Relaxed surfaces of N3Ti4Pt2 (P-3m1)

Miller indices refer to the conventional cell with roughly a = 2.9 Å, c = 13.7 Å. A slab's termination, or an adsorbate's site, needn't be the most stable one. Unless it was free, the lattice is the bulk crystal's, which may come from another functional.

A (0001) slab (3 N, 2 Pt and 4 Ti atoms), relaxed in PBEsol:
9
Lattice="2.9258 0 0 -1.4629 2.5338 0 0 0 26.1064" pbc="T T F"
Pt 1.463 0.845 7.4
Ti 0 0 9.434
N 0 1.689 10.583
Ti 1.463 0.845 11.796
N 0 0 13.053
Ti 0 1.689 14.31
N 1.463 0.845 15.524
Ti 0 0 16.673
Pt 0 1.689 18.707
